Relaxed surfaces of Nb3Ru (P4/mmm)

Miller indices refer to the conventional cell with roughly a = 9.1 Å, c = 3.2 Å. A slab's termination, or an adsorbate's site, needn't be the most stable one. Unless it was free, the lattice is the bulk crystal's, which may come from another functional.

A (100) slab (24 Nb and 8 Ru atoms), relaxed in r2SCAN with the first 16 atoms held:
32
Lattice="3.2008 0 0 0 9.1606 0 0 0 30.8866" pbc="T T F"
Nb 0 0 11.97
Nb 1.6 2.239 11.97
Nb 0 4.58 11.97
Nb 1.6 6.921 11.97
Ru 1.6 0 14.336
Nb 0 2.238 14.312
Nb 1.6 4.58 14.311
Nb 0 6.922 14.312
Nb 0 0 16.551
Ru 1.6 2.215 16.551
Nb 0 4.58 16.551
Ru 1.6 6.946 16.551
Ru 1.6 0 18.765
Nb 0 2.238 18.789
Nb 1.6 4.58 18.79
Nb 0 6.922 18.789
Nb 0 0 7.339
Nb 0 4.58 7.413
Ru 1.6 2.213 7.54
Ru 1.6 6.947 7.54
Ru 1.6 0 9.582
Nb 0 2.208 9.585
Nb 1.6 4.58 9.64
Nb 0 6.952 9.585
Nb 0 0 21.116
Nb 1.6 2.285 21.127
Nb 0 4.58 21.145
Nb 1.6 6.875 21.127
Ru 1.6 0 23.217
Nb 0 2.208 23.416
Nb 0 6.953 23.416
Nb 1.6 4.58 23.489

A (221) slab (60 Nb and 20 Ru atoms), relaxed in r2SCAN:
80
Lattice="11.1757 0 0 3.6669 10.557 0 0 0 23.9896" pbc="T T F"
Nb 1.805 1.284 7.442
Nb 4.684 1.354 7.416
Nb 2.816 3.98 7.416
Nb 5.673 4.035 7.434
Nb 8.511 4.012 7.429
Nb 6.582 6.724 7.429
Nb 13.006 9.251 7.449
Nb 7.55 1.252 7.497
Nb 11.195 4.011 7.472
Nb 3.66 6.721 7.497
Nb 9.396 6.683 7.496
Nb 7.462 9.26 7.472
Ru 10.208 1.279 7.664
Ru 12.114 6.686 7.72
Ru 4.558 9.223 7.664
Ru 10.291 9.249 7.72
Nb 2.868 0.009 9.69
Nb 0.949 2.706 9.69
Nb 3.785 2.692 9.68
Nb 6.617 2.678 9.676
Nb 9.369 2.683 9.694
Nb 4.701 5.372 9.676
Nb 7.54 5.363 9.711
Ru 10.224 5.352 9.749
Nb 13.015 5.379 9.719
Ru 8.41 7.902 9.749
Nb 5.608 7.97 9.694
Ru 13.901 7.979 9.726
Nb 9.351 10.53 9.719
Ru 12.098 10.514 9.726
Nb 14.825 10.545 9.703
Nb 11.181 7.953 9.754
Nb 1.921 1.366 11.995
Nb 4.764 1.365 11.999
Nb 7.509 1.366 11.995
Nb 10.254 1.367 11.99
Nb 5.692 4.049 11.989
Nb 2.853 4.052 11.999
Ru 8.436 4.066 12.011
Nb 11.183 4.058 11.995
Nb 3.754 6.645 11.995
Ru 6.609 6.634 12.011
Nb 9.342 6.645 11.995
Ru 12.076 6.655 11.978
Nb 4.656 9.237 11.99
Nb 7.502 9.232 11.995
Ru 10.249 9.223 11.978
Nb 12.992 9.241 12.001
Nb 7.503 5.337 14.236
Ru 10.274 5.387 14.241
Ru 8.46 7.938 14.241
Nb 0.057 0.041 14.31
Nb 2.893 0.027 14.299
Nb 5.649 0.05 14.295
Nb 8.401 0.055 14.313
Nb 0.974 2.724 14.299
Nb 3.859 2.745 14.286
Ru 6.586 2.776 14.264
Nb 9.333 2.76 14.271
Nb 1.901 5.32 14.295
Ru 4.783 5.311 14.264
Nb 2.808 7.918 14.313
Nb 5.669 7.911 14.271
Nb 11.144 7.927 14.279
Ru 4.81 1.454 16.325
Ru 8.394 4.04 16.27
Ru 2.951 4.066 16.325
Ru 6.571 6.604 16.27
Nb 2.037 1.449 16.547
Nb 7.468 1.48 16.492
Nb 5.679 4.039 16.541
Nb 11.222 4.03 16.518
Nb 3.849 6.569 16.492
Nb 9.288 6.607 16.494
Nb 7.489 9.279 16.518
Nb 10.334 1.379 16.573
Nb 12.102 6.566 16.561
Nb 4.693 9.309 16.573
Nb 10.173 9.278 16.561
Nb 13.012 9.255 16.556

A (621) slab (96 Nb and 32 Ru atoms), relaxed in r2SCAN:
128
Lattice="11.1757 0 0 0.1751 18.2133 0 0 0 24.1477" pbc="T T F"
Nb 4.552 0.046 7.439
Nb 4.78 13.53 7.549
Nb 7.533 13.519 7.547
Nb 10.451 13.546 7.528
Nb 1.916 18.159 7.511
Nb 7.46 0.17 7.557
Nb 1.923 4.749 7.628
Nb 10.316 9.007 7.595
Nb 7.433 4.592 7.663
Ru 10.275 4.597 7.75
Nb 7.411 8.948 7.729
Nb 1.929 8.996 7.734
Nb 1.9 13.409 7.651
Ru 10.392 18.205 7.733
Ru 4.742 4.644 7.762
Ru 4.68 9.064 7.864
Nb 11.105 2.297 8.639
Nb 2.819 2.248 8.666
Nb 5.634 2.327 8.685
Nb 5.571 6.812 8.732
Nb 0.213 15.875 8.704
Nb 2.975 15.868 8.667
Nb 5.83 15.871 8.692
Nb 8.611 15.856 8.685
Ru 8.313 2.318 8.775
Ru 8.308 6.797 8.847
Nb 11.187 6.785 8.782
Nb 0.194 11.27 8.832
Nb 5.688 11.287 8.803
Nb 8.532 11.281 8.773
Ru 2.798 6.837 8.899
Ru 2.841 11.278 8.921
Nb 1.146 18.143 10.037
Nb 9.522 18.135 10.044
Nb 3.945 18.16 10.025
Nb 6.761 18.173 10.021
Nb 1.044 4.547 10.103
Nb 3.849 4.573 10.1
Ru 6.607 4.576 10.089
Nb 9.358 4.554 10.057
Nb 9.463 9.076 10.122
Ru 1.104 13.579 10.111
Nb 3.889 13.566 10.068
Nb 6.708 13.568 10.089
Nb 9.539 13.574 10.089
Ru 1.081 9.11 10.165
Nb 3.883 9.066 10.155
Ru 6.649 9.08 10.163
Nb 1.93 2.224 11.404
Nb 7.495 2.239 11.352
Nb 10.253 2.212 11.355
Nb 4.753 2.254 11.388
Ru 4.775 6.82 11.392
Nb 7.483 6.81 11.41
Nb 10.332 6.819 11.444
Ru 4.751 11.31 11.414
Nb 7.595 11.318 11.447
Nb 2.037 11.352 11.411
Nb 2.015 15.8 11.379
Nb 4.851 15.846 11.383
Ru 10.449 15.818 11.388
Nb 7.702 15.873 11.383
Nb 2 6.862 11.454
Ru 10.456 11.377 11.453
Nb 0.079 4.507 12.743
Nb 0.146 13.592 12.736
Ru 2.903 13.567 12.694
Nb 5.765 13.626 12.701
Ru 8.608 13.634 12.734
Nb 0.183 18.082 12.693
Nb 3.027 18.125 12.704
Nb 5.877 18.134 12.737
Nb 2.932 4.518 12.793
Nb 5.689 4.492 12.795
Nb 8.432 4.476 12.76
Nb 0.169 9.144 12.769
Ru 2.911 9.126 12.76
Nb 5.657 9.071 12.765
Nb 8.508 9.098 12.764
Ru 8.584 18.124 12.755
Nb 0.964 2.184 14.045
Nb 9.335 2.158 14.048
Ru 1.08 11.365 14.037
Ru 1.103 15.834 13.983
Nb 3.896 15.868 14.026
Ru 6.71 15.864 13.985
Nb 9.476 15.878 13.993
Nb 3.826 2.177 14.091
Ru 6.578 2.155 14.059
Nb 1.038 6.801 14.111
Nb 3.837 6.808 14.104
Nb 6.599 6.771 14.126
Nb 9.414 6.784 14.122
Nb 3.821 11.37 14.059
Nb 6.652 11.376 14.059
Nb 9.471 11.378 14.08
Ru 10.519 13.665 15.226
Ru 10.561 18.107 15.249
Nb 1.989 13.674 15.315
Nb 7.671 13.657 15.345
Ru 5.051 18.147 15.301
Ru 4.872 4.412 15.373
Nb 1.971 9.069 15.444
Nb 4.828 13.663 15.374
Nb 7.789 18.132 15.416
Nb 2.172 18.159 15.366
Nb 2.08 4.434 15.509
Nb 7.55 4.403 15.463
Nb 10.365 4.482 15.482
Nb 4.749 9.088 15.463
Nb 7.53 9.072 15.456
Nb 10.384 9.076 15.481
Ru 8.679 15.88 16.284
Ru 2.909 2.133 16.398
Ru 8.442 2.086 16.386
Ru 2.968 6.739 16.414
Nb 0.254 15.948 16.413
Nb 5.949 15.996 16.418
Nb 0.085 1.982 16.519
Nb 5.752 2.139 16.484
Nb 0.284 11.535 16.496
Nb 5.724 6.56 16.591
Nb 0.267 6.785 16.637
Nb 2.908 11.398 16.62
Nb 5.826 11.425 16.6
Nb 8.58 11.414 16.599
Nb 3.043 15.937 16.552
Nb 8.632 6.684 16.709

A (201) slab (48 Nb and 16 Ru atoms), relaxed in r2SCAN with the first 32 atoms held:
64
Lattice="9.1606 0 0 0 11.1757 0 0 0 24.0357" pbc="T T F"
Ru 0 0.935 10.014
Nb 4.58 0.914 10.028
Nb 0 3.667 10.057
Nb 4.58 3.667 10.057
Ru 0 6.399 10.1
Nb 4.58 6.419 10.086
Nb 0 9.255 10.057
Nb 4.58 9.255 10.057
Nb 2.238 1.832 11.339
Nb 6.922 1.832 11.339
Ru 2.215 4.584 11.369
Ru 6.946 4.584 11.369
Nb 2.238 7.335 11.398
Nb 6.922 7.335 11.398
Nb 2.239 10.171 11.369
Nb 6.921 10.171 11.369
Ru 0 2.768 12.637
Nb 4.58 2.748 12.652
Nb 0 5.5 12.681
Nb 4.58 5.5 12.681
Ru 0 8.232 12.724
Nb 4.58 8.253 12.71
Nb 0 11.088 12.681
Nb 4.58 11.088 12.681
Nb 2.239 0.829 13.992
Nb 6.921 0.829 13.992
Nb 2.238 3.666 13.963
Nb 6.922 3.666 13.963
Ru 2.215 6.417 13.992
Ru 6.946 6.417 13.992
Nb 2.238 9.168 14.022
Nb 6.922 9.168 14.022
Nb 4.58 7.191 7.544
Nb 4.58 10.128 7.505
Nb 0 1.839 7.591
Nb 4.58 1.777 7.608
Nb 4.58 4.445 7.564
Nb 0 7.21 7.653
Ru 0 10.219 7.747
Ru 0 4.507 7.778
Nb 2.262 5.44 8.742
Nb 6.899 5.44 8.742
Nb 2.291 8.263 8.721
Nb 6.87 8.263 8.721
Nb 2.249 11.139 8.687
Nb 6.912 11.139 8.687
Ru 2.226 2.647 8.783
Ru 6.934 2.647 8.783
Ru 0 4.664 15.188
Ru 0 10.192 15.24
Nb 0 1.837 15.298
Nb 4.58 1.756 15.347
Nb 4.58 4.59 15.34
Nb 4.58 7.346 15.412
Nb 0 7.433 15.373
Nb 4.58 10.135 15.381
Ru 2.227 8.208 16.324
Ru 6.933 8.208 16.324
Nb 2.17 5.569 16.419
Nb 6.99 5.569 16.419
Nb 2.085 11.054 16.48
Nb 7.075 11.054 16.48
Nb 2.223 2.734 16.558
Nb 6.937 2.734 16.558

A (201) slab (96 Nb and 32 Ru atoms), relaxed in r2SCAN:
128
Lattice="11.1757 0 0 0 18.3213 0 0 0 25.334" pbc="T T F"
Nb 9.387 11.283 7.62
Nb 6.491 11.384 7.562
Nb 6.491 16.097 7.562
Nb 9.387 16.198 7.62
Nb 3.56 11.338 7.683
Nb 3.56 16.144 7.683
Ru 0.983 11.366 7.834
Ru 0.983 16.116 7.834
Nb 7.148 4.58 8.718
Nb 10.051 4.58 8.701
Nb 7.295 9.202 8.694
Nb 1.818 13.741 8.686
Nb 4.568 13.741 8.735
Nb 7.409 13.741 8.727
Nb 10.243 13.741 8.737
Nb 7.295 18.28 8.694
Nb 1.789 0.084 8.792
Nb 4.396 4.58 8.78
Nb 1.789 9.077 8.792
Nb 1.742 4.58 8.868
Ru 10.191 9.268 8.943
Ru 10.191 18.213 8.943
Ru 4.521 9.272 8.981
Ru 4.521 18.21 8.981
Nb 5.452 2.227 9.937
Nb 8.272 2.239 9.88
Nb 11.132 2.257 9.924
Nb 5.452 6.934 9.937
Nb 8.272 6.922 9.88
Nb 11.132 6.903 9.924
Ru 2.717 2.221 10.065
Ru 2.717 6.939 10.065
Nb 0.016 11.424 10.134
Ru 2.767 11.432 10.126
Nb 5.498 11.432 10.118
Nb 8.327 11.451 10.086
Ru 2.767 16.05 10.126
Nb 5.498 16.05 10.118
Nb 8.327 16.031 10.086
Nb 0.016 16.058 10.134
Nb 6.367 4.58 11.24
Nb 9.175 4.58 11.215
Nb 0.845 4.58 11.257
Nb 3.631 4.58 11.281
Ru 0.98 9.165 11.32
Nb 9.232 9.173 11.324
Ru 0.98 18.317 11.32
Nb 9.232 18.309 11.324
Ru 6.443 0.008 11.353
Nb 3.674 9.169 11.369
Ru 6.443 9.153 11.353
Nb 0.927 13.741 11.437
Nb 3.632 13.741 11.426
Nb 6.38 13.741 11.441
Nb 9.26 13.741 11.444
Nb 3.674 18.313 11.369
Nb 1.831 2.226 12.597
Ru 4.61 2.205 12.609
Nb 7.306 2.227 12.572
Nb 10.144 2.233 12.562
Nb 1.831 6.935 12.597
Nb 7.306 6.934 12.572
Nb 10.144 6.927 12.562
Ru 4.61 6.955 12.609
Ru 4.558 11.366 12.725
Nb 7.336 11.386 12.737
Ru 4.558 16.116 12.725
Nb 7.336 16.096 12.737
Nb 1.861 11.388 12.762
Nb 10.199 11.394 12.772
Nb 1.861 16.094 12.762
Nb 10.199 16.088 12.772
Nb 2.787 4.58 13.893
Nb 5.535 4.58 13.908
Nb 8.24 4.58 13.897
Nb 11.083 4.58 13.89
Nb 5.493 0.008 13.965
Ru 8.187 0.004 14.014
Nb 11.111 0.013 14.01
Nb 11.111 9.148 14.01
Ru 2.725 9.168 13.981
Nb 5.493 9.153 13.965
Ru 8.187 9.156 14.014
Ru 2.725 18.314 13.981
Nb 2.8 13.741 14.094
Nb 5.536 13.741 14.053
Nb 8.322 13.741 14.077
Nb 11.168 13.741 14.119
Nb 0.841 2.291 15.248
Nb 3.669 2.272 15.216
Ru 6.4 2.271 15.207
Nb 9.151 2.263 15.2
Nb 0.841 6.87 15.248
Nb 3.669 6.889 15.216
Ru 6.4 6.889 15.207
Nb 9.151 6.898 15.2
Ru 6.45 11.382 15.269
Ru 6.45 16.1 15.269
Nb 3.715 11.388 15.397
Nb 9.211 11.418 15.41
Nb 3.715 16.094 15.397
Nb 9.211 16.064 15.41
Nb 0.895 11.4 15.454
Nb 0.895 16.082 15.454
Ru 4.646 0.112 16.353
Ru 10.152 0.108 16.391
Ru 4.646 9.049 16.353
Ru 10.152 9.053 16.391
Nb 7.378 9.244 16.542
Nb 7.425 13.741 16.466
Nb 7.378 18.238 16.542
Nb 1.872 0.041 16.64
Nb 1.758 4.58 16.607
Nb 4.599 4.58 16.599
Nb 7.349 4.58 16.648
Nb 10.1 4.58 16.597
Nb 1.872 9.119 16.64
Nb 2.02 13.741 16.616
Nb 4.771 13.741 16.554
Nb 10.292 13.741 16.633
Ru 8.184 2.205 17.5
Ru 8.184 6.955 17.5
Nb 10.956 2.123 17.714
Nb 5.608 2.177 17.651
Nb 5.608 6.984 17.651
Nb 10.956 7.038 17.714
Nb 2.676 2.224 17.772
Nb 2.676 6.937 17.772
